Relaxed structures: I41/amd Sn(110) on P63/mmc MoS2(0001)

4 cells of Sn(110) on 6 of MoS2(0001), with [001] along [11-20]; the film is strained by −0.1% and −0.3% in the plane and +0.3% along its normal. The learned potential PET-MAD placed the film on the substrate, for up to three pairs of terminations. DFT then relaxed up to 6 Å on each side of the interface, with the rest of the substrate held and the rest of the film rigid, and the same atoms of each slab alone.

The strained slab of I41/amd Sn(110) alone (Sn24), relaxed in r2SCAN+rVV10:
24
Lattice="3.1748 0 0 0 16.4966 0 0 0 24" pbc="T T F"
Sn 0.814 0.162 6.838
Sn 2.404 4.286 6.835
Sn 0.815 8.409 6.838
Sn 2.394 12.534 6.84
Sn 0.886 2.391 8.804
Sn 2.472 6.513 8.805
Sn 0.867 10.637 8.808
Sn 2.469 14.763 8.807
Sn 2.222 0.395 10.936
Sn 0.638 4.518 10.936
Sn 2.236 8.641 10.937
Sn 0.634 12.767 10.937
Sn 2.549 2.584 13.006
Sn 0.962 6.708 13.006
Sn 2.549 10.832 13.006
Sn 0.962 14.956 13.006
Sn 0.168 0.522 15.144
Sn 1.756 4.646 15.144
Sn 0.168 8.77 15.144
Sn 1.756 12.895 15.144
Sn 0.969 2.582 17.137
Sn 2.556 6.706 17.137
Sn 0.969 10.83 17.137
Sn 2.556 14.954 17.137
